Relaxed crystal structures

Mg2VO4 (I4/mmm), relaxed in r2SCAN+U:
{"group": "I4/mmm", "cell": {"a": 3.801, "c": 10.343}, "sites": [["Mg", "4e", 0, 0, 0.3618], ["V", "2a", 0, 0, 0], ["O", "4c", 0, 0.5, 0], ["O", "4e", 0, 0, 0.1777]]}

Ra2VO4 (I4/mmm), relaxed in r2SCAN+U:
{"group": "I4/mmm", "cell": {"a": 4.102, "c": 13.534}, "sites": [["Ra", "4e", 0, 0, 0.3601], ["V", "2a", 0, 0, 0], ["O", "4c", 0, 0.5, 0], ["O", "4e", 0, 0, 0.1379]]}
